Relaxed point defects in HfTiO4 (C2)

Each is one defect in a periodic cell, named by the atoms that it adds and removes. Nearby atoms may have rearranged, and its site needn't be the most stable one. Unless it was free, the lattice is the bulk crystal's, which may come from another functional.

O in place of one Ti atom (Hf15O61Ti14, charge -1, atomic moments summing to 0.9 μB), loosely relaxed in r2SCAN:
90
Lattice="2.7582 8.2744 0.0033 8.2746 -2.7581 0.0098 2.6176 0 -15.055" pbc="T T T"
Hf 5.413 2.779 -15.039
O 9.517 1.466 -14.565
O 6.754 -1.329 -14.539
O 4.077 1.396 -14.538
O 6.766 4.198 -14.476
O 12.338 4.188 -14.515
O 8.205 -0.007 -12.986
O 2.741 -0.025 -12.926
O 5.561 2.677 -12.907
O 10.889 2.884 -12.947
O 8.269 5.439 -12.916
Hf 9.618 1.367 -12.488
Hf 6.836 -1.386 -12.383
Hf 12.368 4.152 -12.366
Hf 4.046 1.422 -12.309
Hf 6.843 4.115 -12.34
O 11.055 0.136 -12.235
O 5.508 -0.008 -11.862
O 5.439 5.483 -11.826
O 11.038 5.57 -11.837
O 8.225 2.712 -11.674
O 9.259 0.871 -10.353
O 6.72 -1.554 -10.271
O 4.041 1.173 -10.286
O 6.732 4.116 -10.177
O 12.311 4.146 -10.236
O 10.059 -0.15 -9.947
Ti 5.287 -0.011 -9.88
Ti 10.696 5.369 -9.857
Ti 7.895 2.822 -9.756
Ti 5.258 5.544 -9.785
O 9.547 3.967 -9.527
O 9.36 -1.174 -9.409
O 6.733 1.349 -9.447
O 4.044 4.199 -9.427
O 6.795 6.822 -9.44
O 10.963 5.441 -7.989
O 8.196 2.708 -7.861
O 5.434 -0.07 -7.847
O 5.444 5.479 -7.821
Ti 3.959 3.919 -7.622
Ti 6.737 1.199 -7.488
O 2.66 2.637 -7.548
Ti 9.602 4.001 -7.478
Ti 6.789 6.726 -7.523
Ti 9.671 -1.421 -7.338
O 2.677 -0.088 -7.111
O 8.179 -0.067 -7.096
O 5.449 2.693 -7.149
O 10.96 2.68 -7.14
O 8.224 5.446 -7.147
O 9.637 4.105 -5.559
O 9.564 -1.457 -5.473
O 6.82 1.334 -5.521
O 4.109 4.106 -5.506
O 6.867 6.838 -5.514
Ti 2.822 -0.062 -5.179
Ti 8.248 0.037 -5.18
Ti 5.511 2.795 -5.225
Ti 2.836 5.461 -5.21
Ti 8.317 5.505 -5.211
O 6.841 -1.427 -4.797
O 4.075 1.324 -4.811
O 9.601 1.322 -4.796
O 6.862 4.081 -4.82
O 4.108 6.822 -4.799
O 2.725 -0.061 -3.193
O 8.202 -0.018 -3.183
O 5.478 2.712 -3.217
O 2.707 5.473 -3.212
O 8.246 5.455 -3.211
Hf 6.854 -1.428 -2.679
Hf 4.097 1.346 -2.695
Hf 9.615 1.335 -2.671
Hf 6.856 4.094 -2.699
Hf 4.091 6.846 -2.683
O 5.434 -0.084 -2.147
O 2.69 2.69 -2.135
O 8.225 2.708 -2.132
O 5.442 5.433 -2.137
O 10.987 5.464 -2.127
O 4.217 1.465 -0.564
O 6.965 4.215 -0.561
O 6.96 -1.316 -0.539
O 9.712 1.436 -0.523
O 4.186 6.932 -0.549
Hf 5.535 0.029 -0.023
Hf 0.071 0.056 0
Hf 8.327 2.827 -0.009
Hf 5.545 5.538 -0.002

O in place of one Ti atom (Hf15O61Ti14, charge -3, atomic moments summing to 0.8 μB), loosely relaxed in r2SCAN:
90
Lattice="2.7582 8.2744 0.0033 8.2746 -2.7581 0.0098 2.6176 0 -15.055" pbc="T T T"
Hf 8.129 -0.016 -15.025
Hf 5.375 2.74 -15.039
Hf 10.888 2.746 -15.019
Hf 8.115 5.516 -15.024
Hf 13.644 5.515 -15.021
O 6.724 -1.36 -14.475
O 3.988 1.374 -14.483
O 9.475 1.389 -14.484
O 12.282 4.124 -14.487
O 6.722 4.15 -14.503
O 8.271 -0.157 -12.871
O 2.602 0.007 -12.879
O 5.513 2.626 -12.916
O 10.95 2.684 -12.918
O 8.123 5.489 -12.902
Hf 6.806 -1.469 -12.318
Hf 4.043 1.347 -12.325
Hf 9.599 1.294 -12.316
Hf 6.8 4.072 -12.326
Hf 12.281 4.092 -12.321
O 11.163 0.141 -11.897
O 10.732 5.259 -11.891
O 5.426 -0.062 -11.809
O 8.197 2.687 -11.834
O 5.418 5.468 -11.837
O 9.567 -1.432 -10.513
O 6.841 -1.433 -10.208
O 4.06 1.348 -10.211
O 9.576 1.282 -10.211
O 6.836 4.095 -10.234
O 4.074 6.887 -10.221
Ti 5.442 -0.009 -9.803
Ti 8.162 2.702 -9.817
Ti 5.468 5.554 -9.817
Ti 2.799 2.845 -9.729
Ti 10.839 5.394 -9.725
O 6.805 1.32 -9.496
O 9.559 4.005 -9.538
O 4.127 4.155 -9.546
O 6.849 6.865 -9.493
O 9.689 -1.541 -9.181
O 5.445 -0.04 -7.874
O 8.163 2.695 -7.902
O 2.827 2.895 -7.908
O 10.742 5.377 -7.902
O 5.468 5.515 -7.907
Ti 6.858 1.298 -7.442
Ti 4.101 4.115 -7.444
Ti 9.552 4.077 -7.436
Ti 6.803 6.893 -7.446
O 2.768 -0.123 -7.081
O 8.131 0.045 -7.077
O 10.974 2.741 -7.097
O 5.465 2.768 -7.098
O 8.156 5.413 -7.086
O 6.79 1.38 -5.487
O 4.091 4.148 -5.506
O 9.572 4.064 -5.496
O 6.878 6.838 -5.478
Ti 8.309 -0.131 -5.259
Ti 2.597 0.055 -5.264
O 9.597 -1.408 -5.204
Ti 5.475 2.69 -5.175
Ti 10.965 2.727 -5.17
Ti 8.172 5.514 -5.17
O 6.842 -1.437 -4.779
O 9.614 1.347 -4.773
O 4.074 1.373 -4.778
O 4.059 6.87 -4.775
O 6.83 4.109 -4.738
O 2.77 -0.108 -3.165
O 8.164 0.024 -3.158
O 2.704 5.478 -3.156
O 5.471 2.702 -3.141
O 8.224 5.48 -3.138
Hf 6.864 -1.407 -2.691
Hf 4.081 1.309 -2.686
Hf 9.592 1.322 -2.681
Hf 6.848 4.091 -2.66
Hf 4.105 6.861 -2.688
O 5.463 -0.062 -2.088
O 2.683 2.678 -2.115
O 8.234 2.721 -2.09
O 5.441 5.441 -2.092
O 11.006 5.492 -2.1
O 6.896 -1.381 -0.506
O 4.141 1.376 -0.512
O 9.639 1.357 -0.502
O 6.903 4.152 -0.482
O 4.143 6.914 -0.508

O in place of one Ti atom (Hf15O61Ti14, charge -5, atomic moments summing to 0.9 μB), loosely relaxed in r2SCAN:
90
Lattice="2.7582 8.2744 0.0033 8.2746 -2.7581 0.0098 2.6176 0 -15.055" pbc="T T T"
Hf 2.638 -0.002 -15.009
Hf 8.162 -0.007 -15.02
Hf 5.393 2.75 -15.016
Hf 10.913 2.751 -14.998
Hf 8.149 5.509 -15.015
O 6.743 -1.351 -14.481
O 4.009 1.382 -14.483
O 9.514 1.399 -14.496
O 6.751 4.146 -14.506
O 12.285 4.142 -14.469
O 2.691 -0.053 -12.881
O 8.285 -0.116 -12.94
O 5.485 2.682 -12.893
O 10.983 2.667 -12.878
O 8.232 5.41 -12.933
Hf 6.844 -1.453 -12.295
Hf 4.09 1.32 -12.266
Hf 9.604 1.273 -12.264
Hf 6.852 4.08 -12.283
Hf 12.336 4.077 -12.266
O 5.461 -0.077 -11.854
O 11.038 -0.028 -11.812
O 8.205 2.659 -11.83
O 10.934 5.413 -11.841
O 5.484 5.477 -11.841
O 7.527 -0.704 -10.355
O 8.929 6.192 -10.295
O 9.547 1.247 -10.204
O 4.163 1.327 -10.22
O 6.899 4.131 -10.23
O 4.063 6.821 -10.223
Ti 5.606 -0.159 -9.806
Ti 8.24 2.712 -9.783
Ti 5.415 5.517 -9.784
Ti 10.947 5.678 -9.762
O 9.762 -1.591 -9.723
Ti 2.646 2.529 -9.71
O 9.662 3.889 -9.478
O 4.169 4.136 -9.495
O 6.746 1.446 -9.41
O 6.742 6.966 -9.428
O 10.757 5.516 -7.961
O 5.569 -0.139 -7.88
O 2.799 2.805 -7.902
O 5.507 5.484 -7.856
O 8.188 2.731 -7.841
Ti 6.873 1.347 -7.479
Ti 4.065 4.061 -7.54
Ti 9.637 4.116 -7.529
Ti 6.82 6.878 -7.499
O 2.831 -0.103 -7.052
O 8.179 0.095 -7.06
O 5.453 2.724 -7.094
O 11.022 2.749 -7.139
O 8.201 5.419 -7.107
O 6.795 1.394 -5.451
O 4.096 4.142 -5.522
O 9.648 4.081 -5.526
O 6.926 6.827 -5.446
Ti 8.334 -0.113 -5.279
Ti 2.638 0.062 -5.26
O 9.628 -1.404 -5.19
Ti 5.495 2.702 -5.187
Ti 11.003 2.733 -5.213
Ti 8.211 5.522 -5.216
O 6.888 -1.423 -4.775
O 4.094 1.379 -4.753
O 9.635 1.367 -4.764
O 4.109 6.872 -4.768
O 6.868 4.108 -4.744
O 2.739 5.482 -3.162
O 2.792 -0.093 -3.133
O 8.2 0.028 -3.136
O 5.486 2.73 -3.123
O 8.275 5.468 -3.144
Hf 6.893 -1.405 -2.699
Hf 4.109 1.327 -2.68
Hf 9.624 1.337 -2.687
Hf 6.884 4.102 -2.675
Hf 4.13 6.862 -2.693
O 5.494 -0.05 -2.101
O 2.71 2.696 -2.1
O 8.266 2.731 -2.081
O 5.488 5.462 -2.097
O 11.039 5.497 -2.091
O 6.916 -1.39 -0.504
O 4.161 1.381 -0.5
O 9.674 1.377 -0.491
O 6.933 4.151 -0.49
O 4.151 6.893 -0.5

O in place of one Ti atom (Hf15O61Ti14, charge +1, atomic moments summing to 0.8 μB), loosely relaxed in r2SCAN:
90
Lattice="2.7582 8.2744 0.0033 8.2746 -2.7581 0.0098 2.6176 0 -15.055" pbc="T T T"
O 6.673 -1.334 -14.504
O 3.942 1.396 -14.488
O 9.45 1.401 -14.488
O 6.704 4.143 -14.5
O 12.242 4.125 -14.506
O 2.651 -0.072 -12.915
O 8.209 -0.124 -12.907
O 10.986 2.611 -12.91
O 5.415 2.677 -12.901
O 8.187 5.421 -12.918
Hf 6.758 -1.421 -12.396
Hf 4.003 1.331 -12.365
Hf 9.562 1.281 -12.357
Hf 12.338 4.031 -12.403
Hf 6.795 4.059 -12.378
O 10.831 5.335 -11.915
O 5.394 -0.061 -11.813
O 10.896 -0.102 -11.785
O 8.166 2.661 -11.809
O 5.465 5.471 -11.845
O 12.337 4.125 -10.259
O 6.865 -1.469 -10.249
O 9.566 1.338 -10.197
O 4.059 1.356 -10.193
O 6.844 4.089 -10.23
Ti 10.721 5.31 -10.035
Ti 5.346 0.053 -9.852
Ti 8.059 2.66 -9.868
Ti 5.472 5.57 -9.867
Ti 2.775 2.943 -9.771
O 4.111 4.184 -9.58
O 6.788 1.333 -9.498
O 6.848 6.864 -9.529
O 9.569 -1.55 -9.4
O 9.557 4.065 -9.382
O 9.432 -1.841 -8.098
O 11.196 5.574 -7.975
O 5.431 -0.074 -7.908
O 2.789 2.875 -7.949
O 5.527 5.457 -7.941
O 8.124 2.644 -7.837
Ti 4.1 4.076 -7.503
Ti 6.901 6.738 -7.526
Ti 6.745 1.212 -7.432
Ti 9.399 3.823 -7.41
O 10.995 2.804 -7.161
O 8.314 5.445 -7.16
O 2.826 -0.19 -7.065
O 8.085 0.04 -7.07
O 5.44 2.761 -7.129
O 4.097 4.184 -5.553
O 6.928 6.846 -5.568
O 6.73 1.357 -5.489
O 9.532 4.013 -5.512
Ti 2.754 0.023 -5.188
Ti 8.243 0.041 -5.237
O 1.367 1.369 -5.226
Ti 5.51 2.818 -5.183
Ti 2.785 5.545 -5.197
Ti 8.296 5.535 -5.169
O 6.94 -1.48 -4.824
O 9.626 1.298 -4.849
O 3.984 1.42 -4.823
O 6.841 4.124 -4.814
O 4.044 6.943 -4.826
O 2.832 -0.145 -3.195
O 8.136 0.076 -3.196
O 5.466 2.73 -3.212
O 2.717 5.491 -3.24
O 8.213 5.526 -3.216
Hf 6.871 -1.381 -2.676
Hf 4.087 1.348 -2.668
Hf 9.597 1.347 -2.691
Hf 6.853 4.115 -2.679
Hf 4.104 6.875 -2.677
O 5.481 -0.016 -2.123
O 2.667 2.693 -2.142
O 8.25 2.762 -2.136
O 5.433 5.445 -2.129
O 11.025 5.527 -2.129
O 9.624 1.365 -0.553
O 6.859 -1.399 -0.537
O 4.111 1.387 -0.542
O 6.89 4.149 -0.535
O 4.11 6.891 -0.547
Hf 5.49 -0.005 -0.007
Hf 2.723 2.748 0
Hf 8.248 2.738 -0.004
Hf 5.484 5.5 -0.004
Hf 11.008 5.509 0.009

Hf in place of one O atom (Hf16O59Ti15, charge +2), loosely relaxed in r2SCAN:
90
Lattice="2.7582 8.2744 0.0033 8.2746 -2.7581 0.0098 2.6176 0 -15.055" pbc="T T T"
Hf 10.913 -2.576 -14.958
Hf 8.099 0.008 -15.037
Hf 10.712 2.742 -14.857
O 6.33 4.576 -14.943
O 12.307 4.136 -14.556
O 6.714 -1.339 -14.51
O 3.933 1.585 -14.487
O 9.601 1.21 -14.441
O 5.581 2.738 -12.998
O 8.162 5.355 -13.023
O 8.142 -0.068 -12.882
O 2.679 0.017 -12.912
O 10.905 2.756 -12.837
Hf 6.765 -1.452 -12.342
Hf 9.542 1.277 -12.265
Hf 4.116 1.402 -12.327
Hf 12.333 4.124 -12.27
Hf 6.817 4.1 -12.186
O 5.393 -0.073 -11.85
O 11.012 -0.002 -11.803
O 8.212 2.706 -11.795
O 5.431 5.499 -11.813
O 10.925 5.477 -11.83
O 6.778 -1.442 -10.239
O 9.567 1.302 -10.186
O 4.09 1.36 -10.236
O 6.813 4.099 -10.193
O 12.321 4.114 -10.215
Ti 5.402 -0.035 -9.814
Ti 2.686 2.712 -9.794
Ti 8.22 2.693 -9.787
Ti 5.389 5.525 -9.786
Ti 10.892 5.508 -9.801
O 9.575 -1.426 -9.495
O 6.819 1.325 -9.493
O 4.055 4.109 -9.461
O 9.584 4.077 -9.464
O 6.802 6.862 -9.485
O 5.451 -0.064 -7.886
O 2.704 2.693 -7.872
O 8.231 2.674 -7.864
O 10.968 5.448 -7.871
O 5.449 5.472 -7.864
Ti 9.599 -1.457 -7.543
Ti 6.834 1.307 -7.55
Ti 4.084 4.073 -7.516
Ti 9.608 4.056 -7.496
Ti 6.853 6.819 -7.515
O 8.182 -0.094 -7.178
O 2.718 -0.04 -7.191
O 5.474 2.707 -7.152
O 8.211 5.429 -7.153
O 10.985 2.679 -7.116
O 9.594 -1.435 -5.57
O 6.831 1.292 -5.568
O 6.841 6.845 -5.558
O 9.585 4.049 -5.525
O 4.095 4.077 -5.518
Ti 8.127 -0.149 -5.283
Ti 2.77 0.019 -5.288
Ti 5.508 2.702 -5.245
Ti 2.721 5.411 -5.219
Ti 8.208 5.407 -5.238
O 4.07 6.853 -4.86
O 6.834 -1.501 -4.819
O 9.582 1.29 -4.843
O 4.112 1.355 -4.821
O 6.849 4.045 -4.789
O 2.697 0.047 -3.28
O 8.063 -0.078 -3.208
O 5.564 2.637 -3.174
O 8.189 5.423 -3.229
O 2.79 5.35 -3.064
Hf 4.205 6.889 -2.87
Hf 9.545 1.15 -2.848
Hf 6.775 -1.512 -2.676
Hf 4.129 1.332 -2.701
Hf 6.888 4.039 -2.658
O 5.544 5.519 -2.18
O 5.324 -0.185 -2.102
O 2.556 2.541 -2.136
O 10.805 5.194 -2.068
O 8.54 2.799 -1.956
Hf 2.398 5.777 -0.992
O 6.896 -1.343 -0.555
O 4.297 1.571 -0.539
O 6.759 4.044 -0.524
O 4.184 7.056 -0.534
Hf 2.76 2.785 -0.056
Hf 5.53 5.581 -0.042

Hf in place of one O atom (Hf16O59Ti15, charge +4), loosely relaxed in r2SCAN:
90
Lattice="2.7582 8.2744 0.0033 8.2746 -2.7581 0.0098 2.6176 0 -15.055" pbc="T T T"
Hf 2.632 0.005 -15.003
Hf 8.16 -0.02 -14.994
Hf 5.413 2.748 -14.992
Hf 8.115 5.544 -15.022
Hf 10.888 2.777 -14.905
O 9.468 1.436 -14.456
O 3.951 1.462 -14.479
O 6.69 4.221 -14.482
O 12.265 4.164 -14.45
O 9.562 6.844 -14.487
O 2.723 -0.077 -12.895
O 8.206 -0.072 -12.879
O 5.503 2.665 -12.893
O 10.963 2.703 -12.884
O 8.205 5.447 -12.917
Hf 6.808 -1.437 -12.347
Hf 4.064 1.344 -12.348
Hf 9.542 1.326 -12.319
Hf 6.815 4.098 -12.33
Hf 12.35 4.11 -12.315
O 5.439 -0.052 -11.803
O 10.963 -0.03 -11.804
O 8.21 2.734 -11.773
O 5.429 5.459 -11.794
O 10.961 5.474 -11.792
O 6.83 -1.423 -10.201
O 4.08 1.33 -10.208
O 9.587 1.331 -10.186
O 6.838 4.097 -10.185
O 4.076 6.85 -10.192
Ti 5.356 0.034 -9.86
Ti 10.876 0.04 -9.863
Ti 8.129 2.82 -9.824
Ti 5.36 5.554 -9.848
Ti 10.893 5.584 -9.849
O 9.594 -1.42 -9.491
O 6.845 1.339 -9.466
O 4.086 4.075 -9.507
O 9.59 4.108 -9.486
O 6.822 6.861 -9.484
O 5.461 -0.039 -7.862
O 2.704 2.715 -7.89
O 5.476 5.456 -7.871
O 10.977 5.497 -7.861
O 8.238 2.746 -7.805
Ti 9.6 -1.475 -7.585
Ti 6.827 1.22 -7.607
Ti 4.096 3.959 -7.629
Ti 9.624 4.065 -7.613
Ti 6.791 6.782 -7.597
O 2.698 -0.051 -7.153
O 8.227 -0.07 -7.154
O 5.461 2.65 -7.153
O 11.047 2.736 -7.217
O 8.237 5.505 -7.118
O 4.071 4.03 -5.57
O 9.63 4.003 -5.56
O 9.699 -1.359 -5.543
O 6.978 1.423 -5.483
O 6.794 6.879 -5.536
Ti 3.089 5.59 -5.364
Ti 8.228 -0.211 -5.226
Ti 2.74 0.069 -5.227
Ti 5.358 2.647 -5.228
Ti 8.16 5.751 -5.234
O 6.835 4.028 -4.865
O 6.735 -1.338 -4.771
O 4.137 1.259 -4.793
O 4.199 6.885 -4.815
Hf 8.367 2.744 -4.738
O 2.495 5.361 -3.542
O 8.13 5.464 -3.252
O 8.401 -0.3 -3.178
O 2.608 0.009 -3.169
O 5.431 2.698 -3.238
O 8.169 2.644 -2.746
Hf 4.012 6.88 -2.675
Hf 6.826 -1.484 -2.621
Hf 9.65 1.131 -2.583
Hf 4.118 1.27 -2.615
Hf 6.687 4.165 -2.633
O 5.47 -0.094 -2.096
O 2.861 2.752 -2.067
O 10.76 5.233 -2.084
O 5.228 5.379 -2.127
O 9.567 1.418 -0.596
O 6.937 4.11 -0.624
O 4.243 7.017 -0.555
O 6.98 -1.327 -0.532
O 4.135 1.348 -0.484

Hf in place of one O atom (Hf16O59Ti15, charge +6), loosely relaxed in r2SCAN:
90
Lattice="2.7582 8.2744 0.0033 8.2746 -2.7581 0.0098 2.6176 0 -15.055" pbc="T T T"
O 4.023 1.37 -14.56
O 6.705 -1.262 -14.518
O 12.188 4.208 -14.505
O 6.664 4.267 -14.542
O 9.38 1.539 -14.426
O 2.717 -0.086 -12.953
O 5.476 2.684 -12.965
O 8.292 5.385 -12.958
O 8.387 -0.204 -12.922
O 11.083 2.553 -12.894
Hf 6.91 -1.488 -12.487
Hf 4.172 1.223 -12.528
Hf 6.794 4.125 -12.51
Hf 12.348 4.057 -12.466
Hf 9.591 1.31 -12.366
O 5.583 -0.107 -11.855
O 11.033 -0.129 -11.87
O 8.123 2.686 -11.851
O 5.56 5.585 -11.855
O 10.885 5.289 -11.841
O 4.231 1.194 -10.295
O 7.009 -1.466 -10.208
O 9.484 1.348 -10.171
O 6.609 4.056 -10.215
O 4.064 6.832 -10.194
Ti 2.988 2.399 -10.075
Ti 7.897 2.773 -10.008
Ti 10.731 5.125 -9.961
Ti 5.639 5.759 -9.963
Ti 5.704 -0.168 -9.942
O 9.399 4.007 -9.552
O 6.959 6.888 -9.555
O 6.82 1.293 -9.462
O 3.539 3.735 -8.916
O 9.992 -0.915 -8.815
Hf 9.708 1.151 -8.218
O 10.862 5.306 -7.965
O 5.492 5.595 -7.982
O 5.477 -0.082 -7.868
O 8.259 2.572 -7.909
Ti 6.639 1.316 -7.431
Ti 9.361 4.167 -7.422
Ti 6.85 6.963 -7.435
Ti 9.357 -1.828 -7.299
Ti 4.409 4.307 -7.342
O 8.344 0.018 -7.167
O 5.483 2.757 -7.167
O 8.116 5.443 -7.19
O 2.657 -0.07 -7.146
O 10.845 2.475 -7.143
O 6.794 1.303 -5.559
O 9.579 4.119 -5.588
O 6.852 6.888 -5.563
O 9.544 -1.467 -5.491
O 4.149 4.151 -5.504
Ti 2.799 0.056 -5.086
Ti 8.262 0.053 -5.093
Ti 5.554 2.792 -5.065
Ti 2.758 5.568 -5.114
Ti 8.266 5.578 -5.089
O 4.034 6.843 -4.861
O 6.815 -1.438 -4.843
O 9.561 1.312 -4.843
O 4.048 1.352 -4.826
O 6.849 4.063 -4.815
O 2.68 -0.047 -3.213
O 8.171 -0.017 -3.212
O 5.45 2.712 -3.195
O 2.645 5.491 -3.237
O 8.171 5.51 -3.213
Hf 4.043 6.863 -2.652
Hf 6.814 -1.398 -2.636
Hf 4.058 1.351 -2.627
Hf 9.559 1.354 -2.634
Hf 6.821 4.116 -2.625
O 2.637 2.7 -2.156
O 5.387 -0.076 -2.124
O 8.139 2.684 -2.117
O 5.376 5.437 -2.149
O 10.875 5.424 -2.141
O 6.969 -1.245 -0.559
O 9.617 1.415 -0.551
O 4.182 1.486 -0.561
O 6.927 4.238 -0.552
O 4.143 6.971 -0.578
Hf 8.239 -2.731 -0.03
Hf 5.526 0.062 -0.008
Hf 2.74 2.803 -0.045
Hf 8.229 2.775 0.004
Hf 5.506 5.574 -0.033

Hf in place of one O atom (Hf16O59Ti15, charge +5, atomic moments summing to 0.9 μB), loosely relaxed in r2SCAN:
90
Lattice="2.7582 8.2744 0.0033 8.2746 -2.7581 0.0098 2.6176 0 -15.055" pbc="T T T"
Hf 2.618 0.038 -14.951
Hf 8.125 0.031 -14.983
Hf 5.357 2.84 -15.015
Hf 8.147 5.517 -15.021
Hf 10.875 2.807 -14.83
O 6.778 -1.388 -14.49
O 3.897 1.553 -14.48
O 6.616 4.319 -14.475
O 9.429 1.478 -14.413
O 12.253 4.197 -14.41
O 2.758 -0.07 -12.871
O 8.238 -0.104 -12.868
O 5.547 2.656 -12.916
O 8.323 5.33 -12.929
O 10.999 2.678 -12.825
Hf 6.832 -1.459 -12.35
Hf 4.107 1.35 -12.347
Hf 9.576 1.284 -12.297
Hf 6.829 4.102 -12.339
Hf 12.381 4.113 -12.291
O 5.463 -0.074 -11.803
O 10.993 -0.049 -11.783
O 5.49 5.484 -11.792
O 10.988 5.467 -11.767
O 8.216 2.7 -11.748
O 6.866 -1.414 -10.19
O 9.631 1.343 -10.166
O 4.158 1.369 -10.203
O 6.877 4.103 -10.183
O 4.093 6.85 -10.172
Ti 5.401 0.035 -9.864
Ti 2.67 2.816 -9.854
Ti 8.17 2.814 -9.885
Ti 5.411 5.575 -9.849
Ti 10.944 5.599 -9.839
O 9.631 -1.417 -9.476
O 4.13 4.089 -9.511
O 6.839 6.91 -9.494
O 6.928 1.383 -9.395
O 9.552 4.084 -9.393
O 5.477 -0.05 -7.863
O 2.738 2.736 -7.866
O 5.543 5.444 -7.892
O 10.991 5.523 -7.852
Ti 9.71 -1.393 -7.578
Ti 6.851 1.23 -7.556
Ti 4.236 4.024 -7.632
Ti 6.837 6.873 -7.597
Ti 9.678 4.242 -7.548
O 8.286 2.682 -7.335
O 11.155 2.81 -7.219
O 8.241 -0.106 -7.106
O 2.699 -0.047 -7.12
O 5.494 2.629 -7.145
O 8.243 5.542 -7.121
O 4.177 4.09 -5.584
O 9.582 -1.507 -5.503
O 9.69 4.119 -5.506
O 6.754 6.86 -5.529
O 6.901 1.249 -5.428
Ti 3.036 5.549 -5.441
Ti 8.098 -0.449 -5.249
Ti 2.68 -0.039 -5.187
Ti 5.252 2.585 -5.233
Hf 8.319 2.68 -5.21
Ti 8.056 5.652 -5.234
O 6.906 4.066 -4.914
O 6.774 -1.536 -4.776
O 4.031 1.286 -4.809
O 9.981 1.605 -4.592
O 4.09 6.79 -4.561
O 5.442 2.737 -3.299
O 8.278 -0.258 -3.242
O 7.99 5.633 -3.198
O 2.687 0.102 -3.099
O 8.264 2.733 -2.969
Hf 6.754 4.142 -2.692
Hf 6.75 -1.497 -2.558
Hf 9.469 1.137 -2.632
Hf 4.132 1.405 -2.575
Hf 4.204 7.045 -2.503
O 5.525 0.041 -2.08
O 2.839 2.92 -2.106
O 10.77 5.23 -2.062
O 5.223 5.362 -2.103
O 6.959 4.087 -0.662
O 9.48 1.474 -0.63
O 6.912 -1.341 -0.508
O 4.09 1.426 -0.488
O 4.307 7.089 -0.443

Ti in place of one O atom (Hf15O59Ti16, charge +2), loosely relaxed in r2SCAN:
90
Lattice="2.7582 8.2744 0.0033 8.2746 -2.7581 0.0098 2.6176 0 -15.055" pbc="T T T"
Hf 8.125 0.001 -15.046
O 6.734 -1.357 -14.501
O 3.978 1.395 -14.496
O 12.249 4.146 -14.494
O 6.7 4.186 -14.496
O 9.488 1.4 -14.433
O 2.673 -0.059 -12.918
O 8.22 -0.083 -12.891
O 5.46 2.671 -12.909
O 10.957 2.675 -12.889
O 8.238 5.397 -12.92
Hf 6.82 -1.455 -12.388
Hf 4.071 1.295 -12.39
Hf 9.57 1.314 -12.365
Hf 6.791 4.098 -12.39
Hf 12.323 4.077 -12.374
O 5.431 -0.091 -11.841
O 8.201 2.674 -11.753
O 5.436 5.469 -11.835
O 10.959 5.455 -11.808
O 10.945 -0.044 -11.749
O 6.865 -1.415 -10.227
O 4.108 1.271 -10.221
O 12.287 4.041 -10.215
O 6.773 4.135 -10.227
Ti 2.838 2.533 -9.852
Ti 8.011 2.892 -9.861
Ti 5.508 -0.128 -9.85
O 9.598 1.307 -9.848
Ti 5.349 5.535 -9.832
Ti 10.946 5.465 -9.843
O 6.808 1.336 -9.486
O 9.542 4.104 -9.485
O 6.844 6.813 -9.503
O 9.701 -1.539 -9.446
O 4.141 3.977 -9.435
Ti 9.619 1.307 -8.011
O 5.473 -0.1 -7.885
O 8.185 2.703 -7.86
O 10.917 5.478 -7.863
O 5.384 5.56 -7.873
Ti 9.568 -1.595 -7.497
Ti 6.702 1.309 -7.523
Ti 4.212 4.123 -7.496
Ti 9.517 4.206 -7.503
Ti 6.827 6.868 -7.537
O 2.778 0.032 -7.18
O 8.358 0.036 -7.246
O 10.854 2.586 -7.213
O 5.386 2.661 -7.162
O 8.164 5.478 -7.161
O 9.594 -1.417 -5.551
O 6.852 1.328 -5.584
O 9.571 4.095 -5.565
O 6.813 6.857 -5.557
O 4.072 4.101 -5.545
Ti 2.805 0.031 -5.193
Ti 8.263 -0.017 -5.152
Ti 5.523 2.769 -5.172
Ti 8.252 5.533 -5.188
Ti 2.78 5.558 -5.177
O 4.054 6.856 -4.858
O 6.823 -1.425 -4.833
O 4.081 1.332 -4.813
O 9.565 1.315 -4.848
O 6.82 4.084 -4.826
O 2.694 5.476 -3.252
O 8.211 -0.052 -3.225
O 2.701 -0.047 -3.233
O 5.471 2.695 -3.22
O 8.202 5.477 -3.225
Hf 6.826 -1.433 -2.677
Hf 4.08 1.335 -2.672
Hf 9.595 1.336 -2.694
Hf 6.838 4.092 -2.68
Hf 4.085 6.86 -2.687
O 5.44 -0.064 -2.123
O 2.686 2.706 -2.142
O 8.205 2.697 -2.132
O 5.428 5.445 -2.141
O 10.947 5.446 -2.132
O 9.639 1.384 -0.552
O 4.156 6.928 -0.56
O 6.911 -1.35 -0.544
O 4.159 1.415 -0.541
O 6.892 4.143 -0.547
Hf 2.743 2.761 -0.008
Hf 8.267 2.758 0.008
Hf 5.509 5.518 -0.009
Hf 11.024 5.518 0.005
